Relaxed point defects in CaFeO3 (Imma)

Each is one defect in a periodic cell, named by the atoms that it adds and removes. Nearby atoms may have rearranged, and its site needn't be the most stable one. Unless it was free, the lattice is the bulk crystal's, which may come from another functional.

One O vacancy (Ca16Fe16O47, net moment 63.5 μB), relaxed in r2SCAN:
79
Lattice="-10.582 0 0 5.291 7.4583 -5.3446 -5.291 -7.4583 -5.3446" pbc="T T T"
Fe -10.561 -0.001 -10.681
Fe -5.298 0.001 -10.674
O -9.259 -0.331 -9.353
O -3.968 -0.265 -9.353
O -1.315 -0.285 -9.409
O -6.622 -0.285 -9.297
O -7.956 1.825 -8.4
O -2.656 1.88 -8.391
Ca -5.288 -1.893 -8.053
Ca -10.585 -1.85 -8.047
Fe -7.958 -0.001 -8.025
Fe -2.639 0.001 -8.032
Ca -5.304 1.881 -7.987
Ca 0.009 1.859 -7.989
Fe 2.638 3.722 -8.018
O -2.654 -1.877 -7.686
O -7.925 -1.825 -7.612
O -9.261 -4.003 -6.663
O -6.588 -3.99 -6.709
O -3.942 -4.002 -6.69
O -9.261 0.286 -6.712
O -6.681 0.33 -6.688
O -1.305 0.266 -6.733
O -6.64 3.468 -6.653
O -3.967 3.455 -6.698
O -1.305 3.483 -6.723
O 1.297 3.456 -6.671
O -11.922 -3.976 -6.639
O -3.95 0.305 -6.588
O -10.586 -1.878 -5.701
O -5.146 -1.786 -5.669
O -5.303 5.634 -5.75
O 0.008 5.582 -5.676
Ca -13.237 -5.599 -5.373
Ca -7.924 -5.577 -5.375
Ca -2.583 -2.015 -5.395
Fe -5.345 0.029 -5.418
Fe -0.026 0 -5.362
Ca -7.998 1.894 -5.383
Ca -2.592 1.91 -5.419
Fe -10.569 -3.734 -5.333
Fe -5.284 -3.737 -5.344
Ca -7.951 -1.85 -5.285
Fe -5.28 3.734 -5.34
Fe -0.011 3.727 -5.336
Ca -2.642 5.608 -5.314
Ca 2.643 5.565 -5.309
O -10.571 -5.578 -4.971
O -5.271 -5.634 -4.962
O -0.044 1.868 -4.975
O -5.226 1.795 -4.913
O -1.531 -0.321 -4.076
O -11.88 -3.462 -3.978
O -6.639 -3.462 -4.039
O -3.968 -3.488 -4.008
O -9.259 -3.433 -4.008
O -9.259 -0.246 -4.008
O -6.604 3.999 -3.981
O -3.968 4.029 -4.008
O -1.332 3.999 -4.035
O 1.323 3.968 -4.008
O -6.406 -0.321 -3.941
O -2.711 1.795 -3.103
O -7.892 1.868 -3.042
Fe -7.95 -3.734 -2.684
Ca -10.567 -1.85 -2.732
Fe -7.911 0 -2.655
Fe -7.926 3.727 -2.681
Fe -2.657 3.734 -2.677
Ca -5.353 -2.015 -2.622
Fe -2.592 0.029 -2.599
Ca -5.345 1.91 -2.597
Ca 0.062 1.894 -2.634
O -7.932 -1.878 -2.316
O -2.79 -1.786 -2.348
O -3.986 0.305 -1.429
O -9.258 0.286 -1.305
O -6.632 0.266 -1.283
O -1.256 0.33 -1.329
